Relaxed point defects in SiC (P63mc)

Each is one defect in a periodic cell, named by the atoms that it adds and removes. Nearby atoms may have rearranged, and its site needn't be the most stable one. Unless it was free, the lattice is the bulk crystal's, which may come from another functional.

Ta in place of one Si atom (C54Si53Ta, charge -1, atomic moments summing to 0.9 μB), loosely relaxed in HSE06:
108
Lattice="9.2355 0 0 4.6177 7.9982 0 0 0 15.1058" pbc="T T T"
Si 1.563 2.678 0.017
Si 7.652 2.68 0.026
Si 9.229 5.322 0.005
Si 4.61 7.947 0.02
Si 7.688 7.992 0.005
Si 10.765 7.989 0.003
C 9.228 1.769 0.597
C 4.612 4.439 0.627
C 9.23 7.104 0.643
C 3.081 1.77 0.652
C 6.138 1.766 0.654
C 10.773 4.448 0.652
C 7.692 4.451 0.653
C 6.163 7.1 0.653
C 12.297 7.096 0.654
Si 3.083 1.776 2.53
Si 6.153 1.776 2.529
Si 9.236 1.779 2.508
Si 4.619 4.444 2.516
Si 7.696 4.449 2.53
Si 10.775 4.449 2.53
Si 6.162 7.107 2.53
Si 9.236 7.11 2.529
Si 12.309 7.107 2.529
C 1.54 0.894 3.147
C 7.702 0.893 3.147
C 9.239 3.557 3.148
C 4.622 0.892 3.16
C 3.085 3.56 3.151
C 6.159 3.559 3.153
C 4.62 6.223 3.152
C 7.7 6.224 3.159
C 10.778 6.225 3.161
Si 1.548 0.898 5.039
Si 4.626 0.896 5.042
Si 7.708 0.9 5.04
Si 3.087 3.563 5.04
Si 6.166 3.564 5.043
Si 9.245 3.563 5.04
Si 4.628 6.229 5.043
Si 7.706 6.23 5.042
Si 10.781 6.229 5.043
C 0.013 0.011 5.66
C 3.091 0.011 5.656
C 6.17 0.012 5.654
C 1.552 2.678 5.658
C 4.63 2.678 5.662
C 7.709 2.68 5.661
C 3.091 5.344 5.661
C 6.17 5.344 5.666
C 9.246 5.345 5.656
Si 3.092 0.007 7.549
Si 6.164 0.008 7.548
Si 9.245 5.344 7.55
Si 0.012 0.01 7.56
Si 1.548 2.674 7.555
Si 4.625 2.671 7.559
Si 7.708 2.676 7.561
Si 3.085 5.341 7.559
Si 6.166 5.34 7.565
C 1.56 0.889 8.168
C 4.626 0.89 8.176
C 7.696 0.891 8.167
C 3.084 3.559 8.179
C 6.163 3.558 8.182
C 9.245 3.575 8.169
C 4.623 6.227 8.182
C 7.705 6.228 8.182
C 10.778 6.23 8.175
Si 1.539 0.876 10.064
Si 4.624 0.887 10.065
Si 7.706 0.89 10.057
Si 3.082 3.555 10.07
Si 6.159 3.554 10.074
Si 9.229 3.555 10.068
Si 4.619 6.219 10.074
Si 7.688 6.214 10.076
Si 10.78 6.224 10.065
C 9.243 1.774 10.58
C 3.082 1.77 10.687
C 6.157 1.769 10.691
C 4.614 4.437 10.7
C 7.69 4.439 10.697
C 10.774 4.445 10.687
C 6.154 7.099 10.697
C 9.232 7.103 10.693
C 12.311 7.107 10.691
Si 3.101 1.759 12.576
Si 6.126 1.763 12.578
Si 4.613 4.438 12.588
Si 7.685 4.435 12.585
Si 10.774 4.463 12.577
Si 6.147 7.092 12.583
Si 9.221 7.096 12.586
Si 12.294 7.084 12.577
Ta 9.254 1.788 12.676
C 4.611 2.648 13.205
C 6.154 5.323 13.206
C 9.224 5.319 13.221
C 12.299 5.33 13.202
C 7.683 7.986 13.218
C 10.755 7.98 13.213
C 7.525 2.722 13.294
C 1.704 2.757 13.274
C 4.589 7.818 13.287
Si 4.609 2.655 15.098
Si 6.153 5.327 15.096
Si 12.303 5.327 15.095

Ta in place of one Si atom (C54Si53Ta, charge -3), loosely relaxed in HSE06:
108
Lattice="9.2355 0 0 4.6177 7.9982 0 0 0 15.1058" pbc="T T T"
Si 1.575 2.675 0.043
Si 7.653 2.671 0.031
Si 9.229 5.316 0.004
Si 4.611 7.946 0.009
Si 7.688 7.985 0.001
C 3.09 1.761 0.644
C 6.134 1.76 0.639
C 9.232 1.768 0.568
C 4.611 4.434 0.61
C 7.69 4.445 0.626
C 10.774 4.448 0.643
C 6.162 7.099 0.623
C 9.232 7.1 0.623
C 12.294 7.094 0.634
Si 3.083 1.778 2.516
Si 6.162 1.787 2.521
Si 9.232 1.784 2.483
Si 4.628 4.458 2.504
Si 7.695 4.453 2.506
Si 10.771 4.457 2.516
Si 6.157 7.117 2.503
Si 9.232 7.114 2.506
Si 12.319 7.124 2.517
C 1.54 0.906 3.128
C 4.624 0.899 3.14
C 7.705 0.906 3.127
C 3.086 3.572 3.129
C 6.16 3.569 3.13
C 9.239 3.567 3.13
C 4.621 6.236 3.129
C 7.698 6.234 3.135
C 10.779 6.239 3.137
Si 1.549 0.916 5.011
Si 4.634 0.912 5.013
Si 7.707 0.914 5.01
Si 3.093 3.582 5.011
Si 6.164 3.577 5.01
Si 9.249 3.58 5.011
Si 4.625 6.245 5.01
Si 7.708 6.247 5.01
Si 10.788 6.249 5.012
C 0.017 0.029 5.647
C 3.093 0.03 5.637
C 6.173 0.03 5.642
C 4.63 2.694 5.646
C 7.713 2.698 5.646
C 10.791 2.697 5.642
C 6.172 5.361 5.646
C 9.249 5.365 5.637
C 12.327 5.361 5.646
Si 0.013 0.02 7.546
Si 3.091 0.016 7.526
Si 6.164 0.013 7.53
Si 4.623 2.674 7.536
Si 7.714 2.682 7.544
Si 10.782 2.681 7.537
Si 6.167 5.346 7.542
Si 9.247 5.349 7.527
Si 12.318 5.344 7.538
C 1.561 0.897 8.167
C 4.624 0.891 8.163
C 7.696 0.896 8.156
C 3.084 3.561 8.165
C 6.162 3.559 8.162
C 9.247 3.582 8.168
C 4.621 6.231 8.166
C 7.704 6.233 8.166
C 10.778 6.234 8.161
Si 7.712 0.881 10.045
Si 10.775 6.213 10.049
Si 1.509 0.862 10.073
Si 4.62 0.877 10.05
Si 3.076 3.546 10.053
Si 6.154 3.546 10.052
Si 9.213 3.526 10.086
Si 4.615 6.21 10.057
Si 7.678 6.201 10.059
C 9.226 1.75 10.61
C 3.072 1.759 10.672
C 6.151 1.76 10.677
C 4.607 4.425 10.684
C 7.677 4.43 10.68
C 10.768 4.43 10.669
C 6.15 7.081 10.684
C 9.226 7.09 10.679
C 12.303 7.093 10.677
Si 3.101 1.734 12.561
Si 6.123 1.745 12.568
Si 4.61 4.426 12.577
Si 7.688 4.413 12.562
Si 10.761 4.448 12.556
Si 6.135 7.079 12.565
Si 9.218 7.078 12.577
Si 12.299 7.068 12.564
Ta 9.298 1.841 12.746
C 4.608 2.632 13.194
C 6.151 5.304 13.193
C 9.217 5.304 13.208
C 12.293 5.31 13.193
C 7.679 7.964 13.203
C 10.757 7.963 13.197
C 7.519 2.703 13.281
C 1.732 2.751 13.3
C 4.585 7.815 13.257
Si 4.605 2.645 15.096
Si 6.154 5.324 15.092
Si 12.298 5.318 15.09
Si 10.759 7.979 15.101

Ta in place of one Si atom (C54Si53Ta, charge -2, atomic moments summing to 0.5 μB), loosely relaxed in HSE06:
108
Lattice="9.2355 0 0 4.6177 7.9982 0 0 0 15.1058" pbc="T T T"
Si 1.574 2.677 0.036
Si 7.652 2.673 0.031
Si 9.233 5.319 0.007
Si 4.61 7.946 0.019
Si 7.692 7.987 0.006
Si 10.765 7.981 0.002
C 3.09 1.764 0.649
C 9.233 1.769 0.587
C 4.614 4.433 0.621
C 7.693 4.446 0.643
C 10.776 4.448 0.649
C 6.164 7.096 0.64
C 9.233 7.1 0.635
C 12.298 7.093 0.649
C 6.139 1.759 0.652
Si 3.082 1.775 2.523
Si 6.161 1.78 2.529
Si 9.239 1.783 2.501
Si 4.625 4.45 2.511
Si 7.7 4.451 2.522
Si 10.773 4.451 2.524
Si 6.163 7.112 2.52
Si 9.234 7.11 2.519
Si 12.316 7.115 2.527
C 1.541 0.898 3.141
C 7.707 0.9 3.141
C 3.088 3.565 3.142
C 6.161 3.564 3.143
C 9.241 3.561 3.142
C 4.623 6.228 3.142
C 7.7 6.228 3.148
C 4.624 0.896 3.152
C 10.781 6.232 3.15
Si 1.55 0.904 5.028
Si 4.633 0.904 5.031
Si 7.71 0.905 5.031
Si 3.092 3.572 5.029
Si 6.168 3.57 5.03
Si 9.248 3.571 5.029
Si 4.629 6.237 5.029
Si 7.708 6.237 5.028
Si 10.788 6.239 5.031
C 3.096 0.019 5.647
C 9.251 5.356 5.648
C 0.018 0.019 5.656
C 6.173 0.02 5.652
C 1.556 2.686 5.652
C 4.632 2.685 5.656
C 7.713 2.688 5.655
C 3.094 5.351 5.657
C 6.172 5.351 5.657
Si 3.097 0.009 7.539
Si 6.164 0.008 7.544
Si 1.548 2.676 7.548
Si 9.249 5.349 7.54
Si 0.013 0.016 7.557
Si 4.626 2.673 7.552
Si 7.714 2.676 7.555
Si 3.087 5.341 7.553
Si 6.168 5.34 7.557
C 1.565 0.889 8.166
C 4.627 0.891 8.174
C 7.696 0.891 8.166
C 3.084 3.558 8.175
C 6.167 3.556 8.174
C 9.247 3.581 8.165
C 4.625 6.229 8.176
C 7.705 6.229 8.176
C 10.781 6.229 8.173
Si 1.525 0.869 10.066
Si 4.626 0.882 10.062
Si 7.711 0.884 10.054
Si 3.08 3.55 10.064
Si 6.158 3.55 10.065
Si 9.223 3.54 10.073
Si 4.619 6.213 10.068
Si 7.683 6.206 10.07
Si 10.781 6.219 10.061
C 9.237 1.764 10.588
C 3.079 1.763 10.683
C 6.157 1.765 10.689
C 4.611 4.43 10.694
C 7.687 4.433 10.689
C 10.772 4.437 10.683
C 6.153 7.091 10.69
C 9.23 7.095 10.69
C 12.31 7.099 10.689
Si 3.105 1.745 12.571
Si 6.127 1.752 12.576
Si 4.613 4.431 12.583
Si 7.685 4.425 12.572
Si 10.771 4.455 12.569
Si 6.142 7.085 12.572
Si 9.22 7.084 12.583
Si 12.299 7.076 12.574
Ta 9.278 1.816 12.703
C 4.612 2.639 13.201
C 6.152 5.314 13.202
C 9.222 5.308 13.217
C 12.299 5.319 13.2
C 7.682 7.973 13.214
C 10.757 7.97 13.209
C 1.719 2.75 13.292
C 7.526 2.711 13.291
C 4.589 7.821 13.276
Si 4.612 2.648 15.097
Si 6.154 5.321 15.095
Si 12.303 5.322 15.094
